Relaxed crystal structures

Dy6Pt2O (P21/c), relaxed in r2SCAN:
{"group": "P2_1/c", "cell": {"a": 6.399, "b": 6.964, "c": 11.292, "beta": 122.65}, "sites": [["Dy", "4e", 0.1228, 0.0294, 0.2435], ["Dy", "4e", 0.2385, 0.686, 0.0604], ["Dy", "4e", 0.3684, 0.1795, 0.0577], ["Pt", "4e", 0.3026, 0.1012, 0.7567], ["O", "2a", 0, 0, 0]]}
